Relaxed surfaces of Hf6NiSbGa (P-6)

Miller indices refer to the conventional cell with roughly a = 7.7 Å, c = 3.5 Å. A slab's termination, or an adsorbate's site, needn't be the most stable one. Unless it was free, the lattice is the bulk crystal's, which may come from another functional.

A (11-20) slab (3 Ga, 18 Hf, 3 Ni and 3 Sb atoms), relaxed in r2SCAN with the first 9 atoms held:
27
Lattice="3.5015 0 0 0 13.2885 0 0 0 25.5318" pbc="T T F"
Hf 0 5.03 11.336
Hf 0 8.295 11.4
Sb 0 2.215 12.311
Ni 1.751 6.644 12.311
Ga 0 11.074 12.311
Hf 1.751 13.241 13.065
Hf 1.751 9.337 13.81
Hf 1.751 3.999 13.893
Hf 0 6.607 14.196
Hf 0 1.653 7.697
Hf 0 11.664 7.705
Ni 1.751 0.01 8.356
Sb 0 8.838 8.372
Ga 0 4.438 8.571
Hf 1.751 6.62 9.266
Hf 1.751 2.648 9.984
Hf 1.751 10.651 10.069
Hf 0 13.245 10.367
Hf 0 11.642 15.144
Hf 0 1.627 15.198
Ga 0 4.419 16.111
Ni 1.751 0.02 16.171
Sb 0 8.794 16.262
Hf 1.751 6.474 16.656
Hf 1.751 2.682 17.454
Hf 1.751 10.825 17.512
Hf 0 0.065 17.999

A (10-10) slab (2 Ga, 12 Hf, 2 Ni and 2 Sb atoms), relaxed in r2SCAN with the first 8 atoms held:
18
Lattice="3.5015 0 0 0 7.6721 0 0 0 27.7248" pbc="T T F"
Hf 0 1.951 11.892
Ni 1.751 3.836 11.93
Hf 1.751 6.918 11.882
Hf 0 4.746 13.581
Sb 0 0 14.144
Hf 1.751 2.337 14.622
Hf 1.751 6.09 15.929
Ga 0 3.836 16.359
Sb 0 3.892 7.429
Hf 1.751 6.109 8.25
Hf 1.751 2.274 9.264
Ga 0 0.033 9.717
Hf 0 4.795 10.333
Hf 0 0.959 16.961
Hf 1.751 3.061 18.433
Hf 0 5.764 18.55
Ni 1.751 7.659 18.671
Hf 0 1.152 20.004

A (11-21) slab (4 Ga, 24 Hf, 4 Ni and 4 Sb atoms), relaxed in r2SCAN with the first 18 atoms held:
36
Lattice="8.4334 0 0 -2.036 8.184 0 0 0 24.0738" pbc="T T F"
Hf 0.626 0.74 10.086
Ni 2.181 2.79 10.108
Hf 5.074 6.413 10.617
Hf 4.623 3.293 10.744
Hf 2.021 5.266 10.788
Hf -0.623 3.576 11.119
Hf 3.545 0.24 11.175
Sb 6.397 0.992 11.402
Ga -0.582 6.448 11.402
Hf 2.079 2.6 12.672
Ni 3.635 4.65 12.695
Hf 0.13 0.089 13.203
Hf 6.076 5.153 13.331
Hf 3.475 7.126 13.374
Hf 0.831 5.436 13.705
Hf 4.999 2.1 13.761
Ga 2.908 0.123 13.988
Sb -0.582 2.851 13.988
Ni 0.792 1.081 7.685
Hf 5.865 7.198 7.742
Sb 3.005 7.463 8.119
Hf 3.261 1.554 8.321
Hf 0.65 3.612 8.319
Hf 3.687 4.674 8.283
Hf 6.499 1.859 8.678
Ga 6.495 4.666 8.711
Hf 0.273 6.698 8.821
Hf 3.418 4.362 15.249
Ni 5.027 6.418 15.375
Hf 1.58 1.912 15.744
Hf 6.932 0.71 15.841
Hf -0.951 6.974 15.808
Hf 2.242 7.297 16.126
Hf 6.385 3.962 16.157
Ga 4.396 1.917 16.555
Sb 0.834 4.781 16.787

A (21-30) slab (5 Ga, 30 Hf, 5 Ni and 5 Sb atoms), relaxed in r2SCAN with the first 18 atoms held:
45
Lattice="3.5015 0 0 0 20.2986 0 0 0 28.2945" pbc="T T F"
Ga 0 15.949 12.11
Hf 1.751 8.703 12.327
Hf 0 2.949 12.523
Sb 0 0 12.948
Hf 0 11.207 13.117
Hf 0 6.143 13.203
Hf 1.751 13.96 13.255
Hf 1.751 17.934 13.261
Ni 1.751 4.35 13.785
Ga 0 8.699 14.622
Hf 1.751 1.453 14.839
Hf 0 15.998 15.034
Sb 0 13.049 15.459
Hf 0 3.957 15.629
Hf 0 19.192 15.714
Hf 1.751 6.711 15.766
Hf 1.751 10.685 15.772
Ni 1.751 17.399 16.296
Hf 0 17.293 7.776
Hf 0 0.276 8.308
Ni 1.751 18.842 8.652
Ga 0 2.873 9.688
Hf 1.751 16.01 9.884
Hf 0 10.149 10.205
Sb 0 7.24 10.325
Hf 0 18.449 10.621
Hf 1.751 0.856 10.734
Hf 0 13.434 10.682
Hf 1.751 4.892 10.788
Ni 1.751 11.614 11.175
Ga 0 1.406 17.119
Hf 1.751 14.51 17.372
Hf 0 8.727 17.514
Hf 1.751 3.363 18.012
Sb 0 5.717 18.073
Hf 0 17.057 18.112
Hf 0 11.949 18.19
Hf 1.751 19.765 18.308
Ni 1.751 10.175 18.829
Ga 0 14.564 19.64
Hf 1.751 7.477 19.681
Hf 1.751 16.501 20.519
Hf 0 9.88 20.621
Hf 1.751 12.581 20.572
Sb 0 18.855 20.568

A (12-30) slab (5 Ga, 30 Hf, 5 Ni and 5 Sb atoms), relaxed in r2SCAN with the first 18 atoms held:
45
Lattice="3.5015 0 0 0 20.2986 0 0 0 28.5774" pbc="T T F"
Sb 0 10.149 12.523
Hf 1.751 17.427 12.649
Hf 0 2.899 12.991
Ga 0 5.8 13.36
Hf 0 14.819 13.544
Hf 0 19.979 13.545
Hf 1.751 8.07 13.691
Hf 1.751 12.201 13.739
Ni 1.751 1.45 14.197
Sb 0 17.399 15.034
Hf 1.751 4.378 15.16
Hf 0 10.149 15.502
Ga 0 13.049 15.871
Hf 0 1.77 16.055
Hf 0 6.93 16.056
Hf 1.751 15.319 16.202
Hf 1.751 19.45 16.251
Ni 1.751 8.699 16.708
Sb 0 16.061 7.453
Hf 0 8.747 8.096
Ga 0 11.672 8.443
Hf 0 5.515 8.728
Hf 1.751 13.985 8.669
Hf 1.751 17.848 8.972
Ni 1.751 7.246 9.055
Sb 0 2.856 9.928
Hf 1.751 10.142 10.154
Hf 0 15.922 10.503
Ga 0 18.859 10.869
Hf 0 7.575 11.039
Hf 0 12.758 11.049
Hf 1.751 0.784 11.197
Hf 1.751 4.971 11.24
Ni 1.751 14.474 11.717
Hf 1.751 11.607 17.598
Sb 0 4.322 17.671
Hf 0 17.363 17.981
Ga 0 0.001 18.321
Hf 1.751 2.116 18.501
Hf 1.751 6.552 18.532
Hf 0 9.113 18.538
Hf 0 14.131 18.571
Ni 1.751 15.903 19.283
Hf 1.751 18.887 19.985
Hf 0 16.573 20.919

A (20-21) slab (5 Ga, 30 Hf, 5 Ni and 5 Sb atoms), relaxed in r2SCAN with the first 16 atoms held:
45
Lattice="7.6721 0 0 3.8361 9.6535 0 0 0 26.2747" pbc="T T F"
Hf 9.557 7.646 11.545
Hf 9.172 4.497 12.32
Ga 7.672 2.032 12.375
Hf 4.59 8.924 12.742
Hf 2.861 1.618 12.811
Hf 6.762 6.484 12.769
Ni 7.672 8.891 12.777
Sb 3.836 6.096 13.178
Hf 5.418 3.598 13.268
Hf 5.721 0.533 13.955
Hf 9.172 7.037 14.73
Ga 7.672 4.572 14.785
Hf 0.754 1.81 15.152
Ni 3.836 1.777 15.187
Hf 2.861 4.158 15.221
Hf 6.762 9.024 15.179
Ga 3.795 6.529 7.553
Hf 5.135 9.054 7.734
Sb 3.856 0.958 7.959
Ni 7.514 3.892 7.989
Hf 6.784 1.489 8.087
Hf 4.689 3.898 8.054
Hf 6.594 6.337 8.105
Hf 9.432 8.244 8.572
Hf 9.546 5.17 9.182
Hf 1.565 1.907 9.805
Ga 3.842 9.21 10.116
Hf 6.768 3.922 10.319
Hf 4.559 6.403 10.338
Hf 6.719 8.731 10.312
Ni 7.677 6.35 10.384
Hf 5.359 1.033 10.746
Sb 3.812 3.548 10.754
Sb 3.818 8.645 15.534
Hf 5.465 6.168 15.698
Hf 5.747 3.05 16.477
Hf 9.229 9.538 17.053
Ga 7.736 7.077 17.341
Hf 8.438 4.246 17.392
Hf 2.875 1.829 17.48
Hf 2.914 6.601 17.518
Ni 3.755 4.276 17.554
Hf 5.369 8.51 17.869
Sb 7.68 1.527 18.218
Hf 5.711 5.45 18.549

A (12-31) slab (6 Ga, 36 Hf, 6 Ni and 6 Sb atoms), relaxed in r2SCAN with the first 18 atoms held:
54
Lattice="8.4334 0 0 -0.5821 10.3714 0 0 0 26.3977" pbc="T T F"
Hf 1.584 4.271 11.581
Hf 6.453 6.358 11.621
Sb 0.872 7.142 11.652
Ni 7.124 0.635 11.993
Hf 6.965 3.203 12.033
Ga 4.362 4.5 12.333
Hf 1.133 1.281 12.483
Hf 4.987 9.016 12.482
Hf 4.321 1.649 12.776
Hf 3.038 6.717 13.622
Hf 7.906 8.804 13.661
Sb 2.326 9.588 13.693
Ni 0.145 3.081 14.033
Hf -0.015 5.649 14.074
Ga 5.815 6.946 14.373
Hf 7.023 1.091 14.523
Hf 2.587 3.727 14.524
Hf 5.775 4.094 14.816
Sb 6.235 2.049 7.311
Hf 6.674 9.788 7.689
Hf 3.433 1.577 7.822
Ni 3.536 6.271 7.969
Hf 3.555 8.875 8.054
Ga 0.932 9.95 8.187
Hf 2.183 4.245 8.544
Hf 6.075 6.892 8.548
Hf 0.918 7.233 8.778
Hf 0.118 1.743 9.44
Sb 7.817 4.645 9.353
Hf 4.967 3.804 9.55
Hf 5.523 0.78 9.989
Ni 5.095 8.591 9.99
Ga 2.861 2.059 10.401
Hf 3.515 6.52 10.379
Hf 7.548 9.184 10.451
Hf 2.276 9.579 10.727
Hf 1.534 0.893 15.736
Sb 4.418 1.677 15.747
Hf 4.486 9.163 15.656
Ni 1.606 5.497 16.097
Hf 1.445 8.106 16.091
Ga 7.218 9.431 16.299
Hf 0.051 3.556 16.67
Hf 4.065 6.208 16.678
Hf 7.252 6.678 16.865
Hf 3.028 3.294 17.622
Hf 6.591 1.154 17.668
Sb 5.894 4.23 17.96
Hf 3.453 0.102 18.082
Ni 2.886 8.011 18.186
Hf 1.348 6.022 18.448
Ga 0.987 1.575 18.515
Hf 5.393 8.505 18.467
Hf 0.142 9.08 18.594
